Relaxed structures: Fm-3m Ir(100) on P4/mmm FePd(001)

1 cell of Ir(100) on 1 of FePd(001), with [01-1] along [100]; the film is strained by −0.4% and −0.4% in the plane and +0.4% along its normal. The learned potential PET-MAD placed the film on the substrate, for up to three pairs of terminations. DFT then relaxed up to 6 Å on each side of the interface, with the rest of the substrate held and the rest of the film rigid, and the same atoms of each slab alone.

The interface (Fe4Ir7Pd4), relaxed in r2SCAN+rVV10:
15
Lattice="2.6999 0 0 0 2.6999 0 0 0 40.32" pbc="T T F"
Pd 1.35 1.35 7.037
Fe 0 0 8.898
Pd 1.35 1.35 10.759
Fe 0 0 12.62
Pd 1.35 1.35 14.48
Fe 0 2.7 16.32
Pd 1.35 1.349 18.164
Fe 2.7 2.699 20.015
Ir 1.35 1.349 21.859
Ir 2.699 2.699 23.773
Ir 1.349 1.349 25.688
Ir 2.699 0 27.63
Ir 1.35 1.348 29.566
Ir 0.002 2.696 31.498
Ir 1.354 1.344 33.331

The strained slab of Fm-3m Ir(100) alone (Ir7), relaxed in r2SCAN+rVV10:
7
Lattice="2.6999 0 0 0 2.6999 0 0 0 25.6" pbc="T T F"
Ir 1.351 1.352 7.073
Ir 0.001 0.003 8.924
Ir 1.351 1.353 10.855
Ir 0.001 0.004 12.799
Ir 1.351 1.352 14.735
Ir 0.003 0 16.668
Ir 1.356 1.348 18.5
